Relaxed structures: amorphous SiO2/HfO2 with an oxide layer of 50% Ga and 50% Te

Each slab has the added oxide between SiO2 below and HfO2 above. Learned potentials melted, quenched and relaxed it. DFT then relaxed only its middle, for up to 12 steps.

A slab (Ga4Hf24O110Si24Te4), relaxed in r2SCAN:
166
Lattice="10.5 0 0 0 10.5 0 0 0 29" pbc="T T F"
O 8.543 4.627 5.239
O 1.223 1.496 5.271
O 0.797 4.043 5.263
O 10.306 6.548 5.261
O 5.775 4.204 5.5
O 3.434 2.932 5.555
O 0.224 9.252 5.599
Si 10.056 5 5.744
Si 1.808 2.898 5.88
Si 1.114 0.074 6.052
Si 7.151 4.893 6.064
O 6.842 6.506 6.096
O 2.092 7.518 6.092
Si 0.482 7.724 6.144
O 2.669 10.062 6.105
O 4.549 8.046 6.402
Si 4.738 3.371 6.458
Si 3.081 8.616 6.739
Si 5.918 7.465 7.033
O 5.706 2.26 7.228
O 0.391 0.531 7.42
O 10.038 4.964 7.375
O 1.788 3.089 7.517
O 7.397 4.171 7.51
O 6.677 8.809 7.514
O 8.363 1.619 7.605
O 4.088 4.281 7.654
O 0.072 7.45 7.719
Si 7.131 2.637 7.995
Si 9.507 0.617 8.227
O 5.611 6.534 8.325
O 2.691 8.867 8.305
O 8.942 9.605 8.332
Si 2.647 4.184 8.389
O 1.87 5.605 8.379
Si 0.286 5.98 8.4
Si 7.537 9.067 8.86
O 6.943 2.763 9.585
O 7.639 7.639 9.564
O 9.799 1.133 9.697
O 6.74 10.14 9.738
Si 6.353 6.679 9.807
O 10.234 5.75 9.892
Si 2.729 9.049 9.892
O 2.84 3.748 9.964
O 4.145 9.712 10.295
O 2.681 7.532 10.497
O 1.544 9.914 10.564
O 7.056 5.525 10.721
O 5.272 7.345 10.826
Si 5.55 10.254 10.839
O 10.008 3.289 10.975
O 5.378 1.325 11.082
Si 9.562 1.747 11.143
Si 6.636 2.337 11.113
Si 10.333 4.832 11.226
Si 2.788 4.248 11.507
Si 3.83 7.142 11.557
O 8.032 1.687 11.673
O 1.335 4.862 11.847
O 3.875 5.491 11.771
Si 1.271 10.431 12.106
O 10.468 0.894 12.152
O 6.173 3.416 12.177
Si 7.759 5.999 12.155
O 7.85 7.603 12.209
O 6.085 9.626 12.201
O 9.268 5.404 12.289
O 2.548 0.915 12.444
O 3.438 3.325 12.671
O 3.578 7.82 12.954
Si 7.043 8.691 13.113
O 1.114 9.221 13.129
Hf 5.158 4.581 13.394
O 6.909 5.511 13.433
O 8.159 9.533 13.878
Te 3.286 1.545 14.093
O 6.011 7.904 14.057
Ga 2.3 8.365 14.172
O 9.933 2.381 14.882
O 4.223 5.806 14.885
O 1.297 6.944 14.884
O 1.938 0.612 15.009
Te 8.101 2.635 15.03
O 5.277 3.548 15.134
O 2.664 3.051 15.175
O 3.413 8.677 15.634
Ga 8.159 9.856 15.638
O 7.36 1.084 15.699
Te 10.252 6.381 15.681
Hf 5.04 7.533 15.675
Ga 0.566 1.327 16
O 9.881 10.384 16.199
Te 3.855 4.211 16.31
O 6.718 8.789 16.318
O 9.441 7.858 16.459
O 8.233 3.415 16.822
O 0.573 5.564 17.248
O 5.304 5.586 17.29
O 0.723 2.564 17.411
O 4.849 3.006 17.606
O 1.4 0.077 17.743
O 1.38 8.037 17.761
O 4.667 7.973 17.758
O 4.696 0.07 17.853
Hf 10.234 9.258 17.916
O 8.195 10.024 18.046
Hf 9.917 4.021 18.124
Hf 6.581 4.144 18.078
Hf 3.012 9.244 18.1
Hf 6.294 9.252 18.203
O 8.276 5.351 18.31
O 6.716 2.417 19.139
Hf 1.258 1.47 19.248
Hf 4.637 1.554 19.227
Hf 4.654 6.498 19.278
Hf 1.302 6.598 19.263
O 6.654 7.628 19.342
O 9.873 7.67 19.292
Hf 8.241 1.087 19.37
O 2.911 2.495 19.367
O 9.728 2.473 19.402
Ga 8.291 6.774 19.508
O 2.99 5.348 19.568
O 3.03 7.841 19.603
O 2.969 0.005 19.747
O 10.427 5.058 19.747
O 10.099 10.451 19.699
O 6.441 0.018 19.824
O 6.133 5.048 19.775
O 1.238 1.127 21.392
O 4.745 1.124 21.387
O 8.25 1.124 21.387
O 1.248 6.379 21.401
O 4.754 6.379 21.392
O 8.249 6.377 21.396
O 8.248 3.849 21.587
O 1.245 3.853 21.59
O 4.749 3.85 21.578
O 1.243 9.099 21.593
O 4.744 9.098 21.586
O 8.248 9.096 21.588
Hf 2.999 4.969 21.877
Hf 6.498 4.968 21.875
Hf 9.996 4.969 21.883
Hf 2.994 10.216 21.875
Hf 6.497 10.212 21.87
Hf 9.994 10.216 21.876
Hf 1.244 2.381 22.977
Hf 4.747 2.381 22.969
Hf 8.245 2.376 22.973
Hf 1.246 7.632 22.986
Hf 4.747 7.63 22.979
Hf 8.246 7.629 22.983
O 2.994 1.089 23.343
O 6.497 1.085 23.339
O 9.992 1.086 23.35
O 2.999 3.529 23.399
O 6.493 3.527 23.399
O 9.994 3.528 23.407
O 3.005 6.337 23.351
O 6.497 6.335 23.352
O 9.995 6.336 23.358
O 2.995 8.78 23.407
O 6.496 8.778 23.403
O 9.994 8.78 23.411

A slab (Ga4Hf24O110Si24Te4), relaxed in r2SCAN:
166
Lattice="10.5 0 0 0 10.5 0 0 0 29" pbc="T T F"
O 5.078 5.465 5.142
O 4.267 8.167 5.088
O 4.216 2.88 5.217
O 3.462 0.288 5.331
O 9.48 2.924 5.528
O 1.594 2.156 5.61
O 6.843 3.628 5.581
O 1.657 8.867 5.727
Si 5.261 3.991 5.842
Si 5.203 6.975 5.767
Si 3.259 9.254 5.838
Si 3.172 1.799 5.887
O 6.788 7.422 5.87
O 10.28 0.239 5.963
O 8.656 5.58 6.051
O 9.494 8.159 6.099
Si 0.085 1.847 6.16
Si 8.335 3.964 6.155
Si 8.275 7.118 6.531
Si 0.212 9.227 6.451
O 4.516 6.729 7.207
O 3.715 9.208 7.409
O 3.427 1.845 7.498
O 4.916 3.97 7.454
O 8.313 3.641 7.736
O 0.013 2.103 7.761
O 0.502 9.185 8.069
O 8.092 7.309 8.152
Si 3.869 7.798 8.207
Si 4.4 2.756 8.427
Si 9.313 2.744 8.629
O 2.362 7.375 8.635
O 5.733 1.923 8.822
Si 0.964 8.024 9.103
O 10.362 6.817 9.223
O 8.321 1.701 9.345
O 4.869 7.963 9.452
Si 8.799 7.152 9.58
O 10.053 3.732 9.705
O 3.539 3.124 9.757
Si 6.839 1.77 10.016
O 2.457 0.646 10.255
O 7.946 6.109 10.474
O 8.884 8.501 10.497
O 0.965 8.812 10.524
Si 2.723 2.192 10.816
O 1.685 5.291 10.774
O 6.452 3.08 10.908
Si 0.454 4.191 10.977
Si 4.708 7.983 11.052
O 7.034 0.601 11.181
O 1.365 2.871 11.349
O 3.416 7.114 11.423
Si 10.106 9.124 11.391
O 4.409 9.525 11.473
Si 3.135 0.025 11.627
O 9.672 0.15 11.684
O 5.961 7.302 11.771
Si 7.26 6.346 11.947
Si 2.541 5.912 11.987
O 3.638 1.567 12.065
O 10.044 4.872 12.104
Si 8.298 0.8 12.259
O 8.481 2.435 12.359
Si 7.089 3.3 12.374
O 6.957 4.881 12.607
O 3.486 4.803 12.76
O 10.394 8.354 12.799
O 2.15 9.966 12.751
O 8.21 7.039 13.009
Ga 9.96 6.438 13.071
O 1.607 6.576 13.158
O 7.962 0.168 13.723
O 6.309 2.634 13.678
Ga 1.641 8.47 13.658
O 3.708 8.607 14.287
Si 3.413 4.569 14.36
Te 4.386 10.368 14.671
O 1.986 3.912 14.844
O 10.022 6.092 14.84
O 2.904 0.875 15.095
O 4.496 3.658 15.099
O 5.896 6.786 15.102
O 3.242 5.984 15.159
Te 6.513 3.429 15.422
O 1.348 8.165 15.437
O 8.31 2.308 15.548
Ga 4.273 7.426 15.648
Te 8.057 0.404 15.717
Hf 1.159 5.813 15.721
Te 7.534 7.432 15.775
O 9.64 9.92 15.803
Hf 2.295 2.407 16.256
O 4.737 9.643 16.362
O 0.558 1.747 16.467
O 5.778 2.177 16.633
O 8.025 5.892 16.636
O 0.282 4.369 16.995
Hf 0.284 8.794 17.084
O 0.83 6.82 17.424
O 3.907 7.32 17.45
O 6.725 8.144 17.354
O 2.991 3.84 17.723
O 8.615 0.976 17.784
O 3.331 1.214 17.799
Hf 9.914 2.593 17.852
O 8.465 4.001 18.034
Hf 9.641 5.816 18.107
O 9.207 7.906 18.069
Hf 4.641 2.706 18.366
Hf 4.723 9.055 18.374
O 1.124 9.956 18.389
O 5.597 4.6 18.529
Ga 4.564 6.115 18.719
O 6.318 9.952 19.06
O 0.926 2.367 19.188
O 5.548 7.494 19.445
Hf 7.555 8.02 19.351
Hf 2.202 0.711 19.468
O 6.225 2.297 19.523
Hf 7.678 0.779 19.588
Hf 7.312 4.081 19.604
Hf 1.952 4.229 19.585
O 0.284 5.182 19.596
O 8.162 6.039 19.748
O 3.566 9.721 19.86
O 3.427 2.519 20.041
O 8.74 2.523 20.039
O 3.329 5.687 19.954
O 8.657 9.559 20.082
O 2.194 0.744 21.68
O 7.444 0.741 21.68
O 2.194 4.242 21.681
O 7.442 4.243 21.681
O 2.194 7.743 21.679
O 7.444 7.739 21.679
O 4.722 0.743 21.881
O 9.974 0.74 21.88
O 4.722 4.246 21.88
O 9.972 4.237 21.881
O 4.723 7.743 21.878
O 9.973 7.74 21.877
Hf 3.612 2.494 22.164
Hf 8.861 2.489 22.166
Hf 3.611 5.995 22.165
Hf 8.862 5.99 22.164
Hf 3.611 9.492 22.165
Hf 8.862 9.491 22.164
Hf 0.95 0.738 23.267
Hf 6.197 0.741 23.267
Hf 0.948 4.238 23.267
Hf 6.197 4.243 23.268
Hf 0.947 7.739 23.266
Hf 6.199 7.741 23.266
O 2.245 2.49 23.637
O 7.492 2.491 23.636
O 2.246 5.993 23.638
O 7.496 5.994 23.639
O 2.245 9.491 23.637
O 7.494 9.494 23.636
O 5.051 2.495 23.693
O 10.304 2.488 23.692
O 5.054 5.995 23.691
O 10.305 5.989 23.689
O 5.053 9.492 23.691
O 10.304 9.489 23.691

A slab (Ga4Hf24O110Si24Te4), relaxed in r2SCAN:
166
Lattice="10.5 0 0 0 10.5 0 0 0 29" pbc="T T F"
O 6.141 0.869 5.053
O 5.346 5.989 5.231
O 4.824 8.987 5.173
O 8.602 1.873 5.339
O 6.362 3.542 5.279
O 3.577 0.885 5.673
Si 7.016 2.098 5.679
Si 4.957 0.007 5.781
O 0.947 1.643 5.814
O 10.083 3.88 5.802
Si 5.143 7.518 5.841
O 1.465 5.712 5.907
O 9.335 6.486 5.864
Si 9.977 2.309 6.148
Si 5.979 4.816 6.209
O 6.708 7.78 6.321
Si 10.425 5.354 6.359
Si 2.174 0.802 6.493
O 1.809 9.721 6.465
Si 7.979 6.825 6.739
O 3.753 7.246 6.704
O 7.331 5.355 6.928
Si 2.366 6.455 7.058
O 6.782 2.084 7.292
O 5.356 10.391 7.378
O 5.014 4.557 7.489
O 1.222 7.476 7.603
O 9.706 1.882 7.695
Si 1.21 9.049 7.813
O 10.347 5.186 7.974
Si 6.513 0.741 8.149
O 2.41 1.189 8.089
O 8.545 7.534 8.059
O 10.334 9.829 8.088
O 2.702 5.34 8.185
O 7.905 10.429 8.168
Si 9.359 0.531 8.529
Si 4.13 4.897 8.806
O 2.205 9.325 9.079
Si 2.421 0.373 9.51
Si 10.294 5.052 9.545
O 4.781 6.247 9.554
O 6.06 0.964 9.659
Si 8.463 7.209 9.661
O 3.958 3.795 9.957
O 8.851 5.652 9.964
O 9.216 0.806 10.125
O 0.01 3.571 10.178
O 0.969 5.96 10.176
O 5.05 8.957 10.214
O 7.015 7.383 10.312
O 3.685 0.623 10.445
O 1.196 0.801 10.447
O 9.579 8.159 10.367
Si 5.415 7.398 10.534
Si 5.168 0.019 10.654
Si 10.336 0.699 11.28
Si 3.456 3.976 11.513
O 2.187 2.998 11.742
Si 0.596 3.337 11.692
Si 1.372 5.995 11.741
O 2.903 5.475 11.838
Si 10.107 8.242 11.914
O 5.792 0.363 12.084
Te 6.601 3.316 12.12
O 4.979 7.115 12.069
O 10.297 2.031 12.246
O 1.059 7.509 12.191
O 10.245 9.853 12.179
O 4.71 3.597 12.46
O 0.443 4.795 12.45
O 7.154 5.023 12.591
O 9.069 7.411 12.789
Si 4.849 7.534 13.641
O 6.917 2.477 13.713
O 4.543 9.146 13.733
Hf 8.071 6.239 13.98
Te 5.575 0.218 14.101
O 6.367 7.239 14.244
O 7.192 9.819 14.256
O 3.742 6.876 14.586
O 0.538 8.755 15.01
Te 0.359 0.122 15.092
O 8.583 4.599 15.059
O 8.692 7.399 15.58
Te 7.486 3.358 15.949
Hf 6.987 8.538 15.957
O 5.991 4.487 16.146
O 9.319 0.243 16.167
O 1.843 0.427 16.168
O 5.611 10.156 16.188
Ga 0.078 7.553 16.316
Ga 3.491 7.362 16.373
O 1.713 6.606 16.578
O 5.525 7.376 16.741
O 3.331 8.842 17.602
O 8.054 3.857 17.706
O 7.507 9.218 17.803
Hf 5.7 5.567 17.921
O 0.339 9.406 17.939
O 7.329 1.307 18.019
O 3.732 6.167 18.003
O 10.063 7.008 17.961
O 3.893 1.163 18.069
Hf 2.036 0.089 18.225
Hf 5.665 0.13 18.16
O 0.333 1.464 18.152
O 0.269 4.526 18.194
Ga 1.873 5.504 18.214
O 7.493 6.372 18.211
Hf 9.162 0.163 18.278
Ga 9.143 5.402 18.616
O 5.546 3.818 19.029
O 2.422 3.862 19.087
Hf 3.734 7.896 19.424
Hf 3.89 2.594 19.534
Hf 7.422 2.762 19.501
Hf 0.396 2.921 19.492
Hf 7.357 7.945 19.517
O 5.481 9.123 19.452
Hf 0.257 8.096 19.55
O 1.915 6.644 19.806
O 2.126 9.207 19.784
O 9.026 9.238 19.778
O 9.045 1.44 19.945
O 9.037 3.958 19.924
O 5.538 6.645 19.889
O 5.653 1.412 19.985
O 2.109 1.458 19.97
O 9.091 6.7 20.093
O 0.319 2.57 21.628
O 3.812 2.572 21.626
O 7.32 2.569 21.625
O 0.317 7.819 21.623
O 3.812 7.822 21.622
O 7.32 7.82 21.62
O 0.322 0.043 21.817
O 3.82 0.047 21.817
O 7.322 0.045 21.818
O 0.323 5.292 21.818
O 3.82 5.296 21.817
O 7.322 5.294 21.812
Hf 2.07 1.164 22.11
Hf 5.572 1.162 22.109
Hf 9.072 1.161 22.11
Hf 2.07 6.413 22.109
Hf 5.572 6.411 22.104
Hf 9.073 6.411 22.105
Hf 0.322 3.826 23.212
Hf 3.82 3.829 23.209
Hf 7.322 3.828 23.205
Hf 0.321 9.075 23.207
Hf 3.82 9.078 23.207
Hf 7.321 9.074 23.205
O 2.07 2.536 23.582
O 5.57 2.537 23.577
O 9.071 2.534 23.58
O 2.073 4.979 23.639
O 5.574 4.977 23.632
O 9.07 4.977 23.634
O 2.068 7.786 23.578
O 5.571 7.785 23.572
O 9.07 7.783 23.575
O 2.072 10.228 23.636
O 5.571 10.226 23.635
O 9.072 10.224 23.637

A slab (Ga4Hf24O110Si24Te4), relaxed in r2SCAN:
166
Lattice="10.5 0 0 0 10.5 0 0 0 29" pbc="T T F"
O 1.266 4.502 5.081
O 0.423 7.21 5.189
O 9.204 5.132 5.258
O 2.024 1.841 5.406
O 6.231 4.824 5.446
O 7.524 7.031 5.514
O 1.295 9.807 5.474
Si 0.225 5.643 5.645
O 9.134 9.117 5.629
O 6.347 9.361 5.595
O 3.734 3.728 5.79
Si 2.143 3.384 5.91
Si 7.704 5.474 5.852
Si 0.193 8.676 5.914
O 3.873 10.435 5.998
Si 2.305 0.413 6.14
Si 7.675 8.526 6.076
Si 4.957 4.532 6.474
Si 5.14 9.681 6.671
O 4.251 5.845 7.112
O 0.579 5.734 7.239
O 7.866 5.01 7.401
O 4.654 8.32 7.41
O 1.551 3.405 7.452
O 0.396 8.59 7.506
O 2.048 0.667 7.723
O 5.615 3.677 7.691
O 7.579 8.41 7.701
O 5.914 10.472 7.872
O 7.849 2.363 8.14
Si 7.139 3.821 8.22
Si 4.088 7.032 8.2
Si 1.022 4.642 8.363
O 2.556 7.418 8.55
Si 7.001 9.549 8.696
Si 1.189 8.236 8.854
O 8.207 0.016 9.145
Si 2.186 0.506 9.327
O 10.273 4.644 9.418
O 2.275 4.939 9.368
Si 7.757 1.516 9.508
O 4.907 6.695 9.543
O 3.739 0.74 9.687
O 1.656 9.527 9.686
O 7.133 4.309 9.766
O 0.24 7.307 9.782
O 6.229 1.561 10.039
O 6.409 8.902 10.064
O 1.323 1.48 10.315
Si 10.253 5.934 10.458
O 8.7 2.148 10.598
Si 4.845 1.208 10.765
O 8.738 6.106 10.952
Si 4.889 6.497 11.133
Si 7.554 5.01 11.155
Te 2.25 4.352 11.315
O 4.307 2.517 11.552
O 3.542 5.738 11.584
O 6.24 5.815 11.646
Si 6.081 9.168 11.635
O 10.01 10.423 11.586
Si 0.573 1.117 11.737
O 0.788 5.541 11.698
O 5.152 10.477 11.772
O 4.905 7.957 11.987
Si 8.773 2.515 12.181
O 10.415 2.523 12.312
O 8.091 3.981 12.282
O 7.341 9.137 12.608
O 1.613 0.688 12.917
Ga 8.809 10.195 12.954
O 8.126 1.407 13.14
Si 4.267 2.874 13.181
O 2.842 3.723 13.338
O 5.472 3.885 13.489
O 2.094 8.736 13.634
Ga 3.782 8.146 13.741
O 4.375 1.458 13.908
Si 1.261 10.054 14.035
O 3.734 6.438 14.3
O 10.12 9.817 14.287
Ga 5.238 5.366 14.462
O 6.512 6.582 14.73
O 4.884 9.085 14.873
O 1.595 0.002 15.576
Hf 4.985 0.661 15.607
Te 2.302 4.902 15.552
O 4.178 4.461 15.89
O 8.398 8.429 15.926
Hf 6.399 8.046 16.029
O 6.108 2.209 16.096
O 1.493 3.346 16.157
Te 9.123 6.488 16.253
O 3.646 1.741 16.524
O 0.148 7.585 16.486
Ga 1.698 1.57 16.638
Hf 10.119 9.629 16.668
O 6.354 10.03 16.778
Te 3.151 8.053 17.125
O 10.351 1.241 17.176
Hf 4.937 3.112 17.339
O 2.413 5.792 17.306
O 4.908 7.199 17.279
O 7.431 6.643 17.357
O 9.748 5.425 17.733
O 3.82 9.707 17.756
O 1.018 9.378 18.049
O 8.753 10.143 18.185
O 2.218 1.215 18.369
O 6.055 4.31 18.609
Hf 6.796 10.245 18.72
O 5.771 1.715 18.75
O 3.359 3.737 18.892
O 2.801 7.734 18.994
Hf 9.732 1.329 19.103
O 8.517 3.062 19.135
Hf 6.281 6.464 19.09
Hf 2.693 5.659 19.309
O 6.45 8.425 19.265
Hf 2.444 9.885 19.392
O 0.494 3.055 19.55
Hf 9.687 4.712 19.536
Hf 2.382 2.344 19.904
Hf 6.712 2.938 19.945
O 7.796 0.954 20.148
O 0.872 5.723 20.121
O 7.873 5.661 20.093
O 4.492 5.989 20.1
O 0.828 0.557 20.212
O 3.818 0.734 20.21
O 2.56 4.403 21.77
O 6.064 4.395 21.773
O 9.56 4.399 21.77
O 2.555 9.649 21.77
O 6.061 9.646 21.775
O 9.552 9.649 21.773
O 2.56 1.674 21.972
O 6.061 1.671 21.979
O 9.558 1.674 21.974
O 2.558 6.926 21.956
O 6.057 6.92 21.964
O 9.555 6.923 21.96
Hf 0.807 5.809 22.248
Hf 0.807 0.559 22.259
Hf 4.308 0.559 22.266
Hf 7.809 0.557 22.267
Hf 4.306 5.807 22.254
Hf 7.807 5.804 22.254
Hf 2.557 8.39 23.349
Hf 2.56 3.145 23.356
Hf 6.062 3.142 23.36
Hf 9.562 3.145 23.358
Hf 6.058 8.387 23.354
Hf 9.556 8.388 23.352
O 0.809 4.434 23.721
O 4.308 4.433 23.726
O 7.812 4.432 23.728
O 0.803 9.679 23.724
O 4.303 9.678 23.728
O 7.806 9.676 23.734
O 0.811 1.994 23.787
O 4.31 1.993 23.793
O 7.812 1.991 23.795
O 0.808 7.238 23.776
O 4.305 7.238 23.78
O 7.807 7.236 23.78

A slab (Ga4Hf24O110Si24Te4), relaxed in r2SCAN:
166
Lattice="10.5 0 0 0 10.5 0 0 0 29" pbc="T T F"
O 4.432 2.27 5.01
O 1.666 3.479 5.127
O 6.175 0.134 5.295
O 7.003 2.709 5.428
O 9.395 3.806 5.354
Si 5.783 1.675 5.737
Si 3.135 2.977 5.743
O 8.606 9.774 5.679
O 7.207 5.324 5.97
O 6.801 7.912 5.952
O 0.163 8.031 6.002
Si 0.353 3.848 6.078
Si 7.929 3.869 6.081
Si 7.053 9.508 6.122
O 0.58 0.2 6.236
O 3.737 4.37 6.308
Si 10.016 9.482 6.419
O 2.503 6.864 6.455
O 2.725 1.775 6.749
O 0.433 5.36 6.695
Si 6.63 6.561 6.857
Si 0.928 6.899 6.908
Si 3.577 5.791 7.054
O 5.041 6.431 7.146
Si 1.262 1.297 7.238
O 0.365 2.667 7.225
O 5.627 1.62 7.372
O 8.175 3.65 7.667
O 6.676 9.743 7.695
O 9.646 9.429 7.987
O 7.392 6.573 8.302
Si 6.426 0.661 8.429
O 2.892 5.455 8.486
O 0.65 7.372 8.463
O 1.536 0.612 8.667
O 7.923 1.244 8.692
Si 8.012 2.834 9.065
Si 10.257 8.487 9.187
O 5.433 0.4 9.665
Si 7.588 7.221 9.786
O 6.633 3.152 9.878
O 4.062 3.695 10.032
Si 3.343 5.151 10.002
O 9.131 7.68 9.993
O 9.265 2.99 10.073
Si 1.452 0.236 10.2
O 6.713 8.47 10.292
O 0.674 9.31 10.262
O 4.45 6.191 10.598
O 7.19 5.973 10.749
O 2.963 0.266 10.764
Si 5.368 3.252 10.894
O 1.977 5.133 10.876
Si 4.572 0.431 11.032
O 0.563 1.265 11.076
Si 9.913 2.37 11.425
O 4.944 1.895 11.648
Si 5.774 5.952 11.562
O 5.659 4.387 12.036
Ga 6.37 8.727 12.064
O 4.925 9.829 12.131
O 0.19 3.578 12.155
Si 1.287 4.74 12.272
O 8.816 1.689 12.398
O 5.842 7.058 12.724
O 0.475 6.019 12.869
O 2.459 4.326 13.314
O 7.586 9.396 13.312
O 1.418 8.426 13.4
Ga 8.576 0.356 13.571
Te 1.736 10.405 13.567
O 2.066 1.825 13.95
O 10.377 0.018 14.287
Si 2.914 3.13 14.308
Te 0.344 7.199 14.332
O 4.487 2.967 14.448
O 2.667 9.981 15.188
O 5.725 0.224 15.335
Te 5.806 4.322 15.266
Te 5.763 8.824 15.318
O 1.834 6.655 15.369
O 8.193 0.731 15.528
O 6.832 2.762 15.648
O 10.166 5.136 15.597
O 2.447 3.667 15.823
O 7.189 5.481 16.127
Si 6.711 1.224 16.194
Ga 1.368 5.106 16.199
Hf 9.952 0.14 16.403
O 7.254 8.563 16.444
O 1.136 1.093 16.459
Si 2.59 0.351 16.596
O 4.531 8.592 16.707
O 3.754 1.442 16.837
Ga 8.801 5.163 16.767
O 10.459 8.814 16.773
O 4.951 4.228 16.952
Hf 3.379 3.22 17.667
O 6.398 1.091 17.769
O 2.533 9.869 17.913
O 1.602 4.508 17.97
O 9.548 1.195 18.119
O 9.184 4.001 18.131
O 9.069 6.578 18.144
O 5.512 6.696 18.367
Hf 7.256 7.809 18.356
O 2.09 7.172 18.452
Hf 0.204 8.086 18.625
Hf 3.97 8.209 18.633
O 2.032 2.033 18.678
Hf 0.229 2.886 18.755
O 8.765 9.037 19.002
O 5.975 9.151 19.071
O 3.771 4.365 19.434
Hf 5.645 0.526 19.667
Hf 2.268 0.38 19.825
Hf 2.05 5.599 19.808
O 0.587 9.639 19.796
Hf 9.195 0.257 19.878
O 7.179 4.309 19.875
Hf 8.922 5.289 19.872
Hf 5.529 5.375 19.863
O 3.799 9.607 20.052
O 4.02 1.613 20.197
O 0.304 4.284 20.177
O 7.422 1.194 20.319
O 0.264 6.801 20.268
O 3.813 6.792 20.325
O 7.404 6.819 20.264
O 0.239 1.596 20.366
O 2.108 0.382 21.953
O 5.61 0.386 21.953
O 9.116 0.382 21.954
O 2.107 5.632 21.954
O 5.606 5.635 21.952
O 9.116 5.633 21.954
O 2.108 2.91 22.149
O 5.604 2.913 22.146
O 5.604 8.162 22.149
O 9.105 2.911 22.151
O 2.104 8.16 22.153
O 9.102 8.159 22.152
Hf 0.356 1.797 22.437
Hf 3.855 1.799 22.436
Hf 7.354 1.801 22.438
Hf 0.354 7.047 22.439
Hf 3.853 7.05 22.438
Hf 7.352 7.049 22.439
Hf 2.107 4.384 23.538
Hf 5.605 4.385 23.537
Hf 9.108 4.384 23.538
Hf 2.105 9.635 23.539
Hf 5.605 9.635 23.538
Hf 9.105 9.634 23.538
O 0.357 0.427 23.911
O 3.855 0.43 23.909
O 7.357 0.429 23.908
O 0.358 5.678 23.913
O 3.855 5.68 23.911
O 7.356 5.678 23.908
O 0.357 3.238 23.96
O 3.857 3.238 23.963
O 7.353 3.239 23.962
O 0.352 8.487 23.963
O 3.856 8.489 23.964
O 7.351 8.488 23.966
